Relaxed surfaces of NiZr2N2Se2 (R-3m)

Miller indices refer to the conventional cell with roughly a = 3.6 Å, c = 27.6 Å. A slab's termination, or an adsorbate's site, needn't be the most stable one. Unless it was free, the lattice is the bulk crystal's, which may come from another functional.

A (0001) slab (8 N, 4 Ni, 8 Se and 8 Zr atoms, net moment 1.4 μB), relaxed in r2SCAN:
28
Lattice="3.6632 0 0 0 6.3448 0 0 0 33.8748" pbc="T T F"
Ni 0 2.042 8.147
Se 1.832 3.265 8.688
Se 0 6.252 8.885
Zr 1.832 5.311 10.877
Zr 0 2.095 10.95
N 0 4.209 11.308
N 1.832 1.078 11.359
N 0 2.114 13.117
N 1.832 5.291 13.074
Zr 1.832 1.055 13.517
Zr 0 4.235 13.481
Se 1.832 3.179 15.555
Se 0 6.339 15.56
Ni 1.832 1.057 16.937
Ni 0 4.23 16.937
Se 0 2.12 18.315
Se 1.832 5.281 18.32
Zr 1.832 1.06 20.358
Zr 0 4.225 20.394
N 0 0.001 20.758
N 1.832 3.169 20.801
N 1.832 1.037 22.516
N 0 4.251 22.566
Zr 0 0.02 22.925
Zr 1.832 3.149 22.998
Se 0 2.208 24.99
Se 1.832 5.195 25.187
Ni 0 0.073 25.728

A (0001) slab (4 N, 2 Ni, 4 Se and 4 Zr atoms, net moment 0.2 μB), relaxed in r2SCAN with the first 7 atoms held:
14
Lattice="3.6632 0 0 -1.8316 3.1724 0 0 0 31.8327" pbc="T T F"
Zr 1.832 1.057 12.311
N 0 0 12.729
N 1.832 1.057 14.477
Zr 0 0 14.895
Se 0 2.115 16.937
Ni 0 0 18.322
Se 1.832 1.057 19.707
Se 0 0 7.633
Ni 1.832 1.057 8.886
Se 0 2.115 10.274
Zr 0 0 21.657
N 0 2.115 22.131
N 0 0 23.983
Zr 0 2.115 24.183

A (10-14) slab (16 N, 8 Ni, 16 Se and 16 Zr atoms), relaxed in r2SCAN:
56
Lattice="3.6632 0 0 0 20.684 0 0 0 26.5797" pbc="T T F"
Se 0 2.797 7.796
N 1.832 6.382 8.267
N 1.832 16.57 8.264
Se 0 12.625 8.541
Ni 0 0.816 8.817
Se 1.832 19.967 8.848
Zr 0 17.319 8.943
Zr 0 7.193 8.991
Se 1.832 9.449 8.99
Zr 1.832 4.551 9.075
Zr 1.832 14.686 9.173
N 0 5.214 9.941
N 0 15.495 9.956
Ni 1.832 11.631 10.156
Ni 1.832 1.14 10.486
N 0 18.011 10.989
N 0 7.663 11.086
Se 1.832 3.309 11.731
Zr 1.832 8.5 11.754
Se 0 10.855 11.783
Se 1.832 13.733 11.793
Zr 1.832 18.803 11.766
Se 0 0.458 11.886
Zr 0 5.707 11.987
Zr 0 16.028 11.97
N 1.832 6.489 12.74
N 1.832 16.869 12.731
Ni 0 2.64 13.298
Ni 0 12.884 13.277
N 1.832 9.035 13.837
N 1.832 19.341 13.843
Zr 0 9.817 14.59
Zr 0 20.181 14.603
Se 0 15.067 14.687
Se 1.832 1.792 14.781
Se 0 4.669 14.794
Zr 1.832 7.024 14.824
Se 1.832 12.215 14.845
Zr 1.832 17.407 14.807
N 0 7.861 15.492
N 0 18.198 15.584
Ni 1.832 14.385 16.086
Ni 1.832 3.893 16.421
N 0 0.029 16.618
N 0 10.31 16.635
Zr 1.832 0.839 17.401
Zr 1.832 10.974 17.502
Se 1.832 6.075 17.587
Zr 0 8.332 17.586
Zr 0 18.89 17.63
Se 1.832 16.24 17.724
Ni 0 14.706 17.756
Se 0 2.899 18.035
N 1.832 9.143 18.31
N 1.832 19.638 18.31
Se 0 12.726 18.783

A (10-17) slab (20 N, 10 Ni, 20 Se and 20 Zr atoms), relaxed in r2SCAN:
70
Lattice="3.6632 0 0 0 23.9882 0 0 0 26.8957" pbc="T T F"
N 0 2.142 7.704
Se 0 5.361 7.659
N 1.832 14.137 7.704
Se 1.832 17.355 7.658
Zr 1.832 3.125 8.197
Zr 0 15.119 8.196
Ni 0 7.574 8.587
Ni 1.832 19.568 8.586
Se 0 10.212 8.884
Se 1.832 22.206 8.884
Zr 0 0.557 8.97
Zr 1.832 12.551 8.97
N 1.832 1.43 9.591
N 0 13.424 9.591
N 1.832 4.101 10.113
Se 1.832 7.43 10.086
N 0 16.095 10.113
Se 0 19.424 10.086
Zr 0 5.061 10.58
Zr 1.832 17.055 10.579
Ni 1.832 9.825 10.77
Ni 0 21.819 10.77
Zr 1.832 2.416 11.466
Zr 0 14.41 11.466
Se 0 0.151 11.798
Se 1.832 12.145 11.798
N 0 3.398 12.005
N 1.832 15.392 12.005
N 0 6.103 12.474
Se 0 9.359 12.501
N 1.832 18.097 12.474
Se 1.832 21.353 12.5
Zr 1.832 7.086 13.031
Zr 0 19.08 13.031
Ni 0 11.747 13.448
Ni 1.832 23.741 13.448
Zr 0 4.414 13.865
Zr 1.832 16.409 13.865
Se 1.832 2.141 14.395
N 1.832 5.398 14.421
Se 0 14.135 14.395
N 0 17.392 14.421
N 1.832 8.103 14.89
N 0 20.097 14.89
Se 1.832 11.35 15.098
Se 0 23.344 15.097
Zr 0 9.085 15.43
Zr 1.832 21.079 15.43
Ni 0 1.676 16.126
Ni 1.832 13.67 16.126
Zr 1.832 6.44 16.316
Zr 0 18.434 16.316
Se 0 4.071 16.81
N 0 7.399 16.783
Se 1.832 16.065 16.809
N 1.832 19.393 16.783
N 0 10.071 17.305
N 1.832 22.065 17.305
Zr 1.832 10.944 17.926
Zr 0 22.938 17.926
Se 1.832 1.289 18.012
Se 0 13.283 18.012
Ni 1.832 3.927 18.309
Ni 0 15.921 18.309
Zr 0 8.376 18.699
Zr 1.832 20.37 18.699
Se 1.832 6.14 19.237
N 1.832 9.358 19.191
Se 0 18.134 19.237
N 0 21.352 19.191

A (10-11) slab (16 N, 8 Ni, 16 Se and 16 Zr atoms), relaxed in r2SCAN with the first 24 atoms held:
56
Lattice="3.6632 0 0 0 18.9929 0 0 0 26.8682" pbc="T T F"
N 0 6.265 11.235
N 1.832 15.761 11.235
Zr 0 4.112 11.476
Zr 1.832 13.608 11.476
Ni 0 0.707 11.858
Ni 1.832 10.203 11.858
Zr 1.832 6.798 12.239
Zr 0 16.294 12.239
N 1.832 4.645 12.481
N 0 14.141 12.481
Se 0 8.945 13.063
Se 1.832 18.441 13.063
Se 0 2.318 13.805
Se 1.832 11.815 13.805
N 1.832 6.618 14.388
N 0 16.114 14.388
Zr 1.832 4.465 14.629
Zr 0 13.962 14.629
Ni 1.832 1.06 15.01
Ni 0 10.556 15.01
Zr 0 7.151 15.392
Zr 1.832 16.647 15.392
N 0 4.998 15.633
N 1.832 14.495 15.633
Se 0 1.83 7.292
Se 1.832 11.326 7.292
N 1.832 5.763 8.139
N 0 15.259 8.139
Zr 1.832 3.738 8.431
Zr 0 13.234 8.431
Ni 1.832 0.668 8.636
Ni 0 10.165 8.636
Zr 0 6.33 9.053
Zr 1.832 15.827 9.053
N 0 4.225 9.411
N 1.832 13.721 9.411
Se 1.832 8.653 9.652
Se 0 18.149 9.652
Se 1.832 1.943 10.696
Se 0 11.44 10.696
Se 1.832 9.32 16.172
Se 0 18.816 16.172
Se 1.832 2.61 17.216
Se 0 12.106 17.216
N 0 7.038 17.457
N 1.832 16.534 17.457
Zr 0 4.933 17.815
Zr 1.832 14.429 17.815
Ni 0 1.098 18.232
Ni 1.832 10.595 18.232
Zr 1.832 7.525 18.438
Zr 0 17.022 18.438
N 1.832 5.5 18.73
N 0 14.996 18.73
Se 0 9.433 19.576
Se 1.832 18.93 19.576
